Relaxed structures: Fm-3m Xe(110) on F-43m GaSb(110)

1 cell of Xe(110) on 1 of GaSb(110), with [1-10] along [1-10]; the film is strained by −0.2% and −0.2% in the plane and +0.5% along its normal. The learned potential PET-MAD placed the film on the substrate, for up to three pairs of terminations. DFT then relaxed up to 6 Å on each side of the interface, with the rest of the substrate held and the rest of the film rigid, and the same atoms of each slab alone.

The interface (Ga11Sb11Xe9), relaxed in r2SCAN+rVV10:
31
Lattice="4.3202 0 0 0 6.1097 0 0 0 56" pbc="T T F"
Sb 2.155 1.736 6.826
Ga 4.313 0.458 7.606
Ga 2.165 3.026 9.163
Sb 0.003 4.568 9.291
Ga 0.003 0.015 11.434
Sb 2.163 1.552 11.398
Ga 2.16 3.055 13.58
Sb 0 4.582 13.58
Ga 0 0 15.74
Sb 2.16 1.527 15.74
Ga 2.16 3.055 17.9
Sb 0 4.582 17.9
Ga 0 0 20.06
Sb 2.16 1.527 20.06
Ga 2.16 3.055 22.22
Sb 0 4.582 22.22
Ga 4.319 0.01 24.368
Sb 2.159 1.548 24.409
Sb 4.319 4.559 26.521
Ga 2.159 3.018 26.642
Ga 4.317 0.436 28.222
Sb 2.157 1.729 28.983
Xe 0.009 4.681 31.455
Xe 2.173 1.611 33.648
Xe 0.018 4.66 35.874
Xe 2.186 1.609 38.066
Xe 0.026 4.663 40.241
Xe 2.186 1.609 42.416
Xe 0.005 4.66 44.637
Xe 2.162 1.606 46.845
Xe 0.018 4.66 49.114

The strained slab of Fm-3m Xe(110) alone (Xe9), relaxed in r2SCAN+rVV10:
9
Lattice="4.3202 0 0 0 6.1097 0 0 0 32" pbc="T T F"
Xe 0.012 4.662 7.139
Xe 2.179 1.61 9.408
Xe 0.04 4.662 11.597
Xe 2.195 1.61 13.814
Xe 0.035 4.665 15.989
Xe 2.195 1.61 18.164
Xe 0.014 4.662 20.385
Xe 2.171 1.607 22.593
Xe 0.026 4.662 24.861
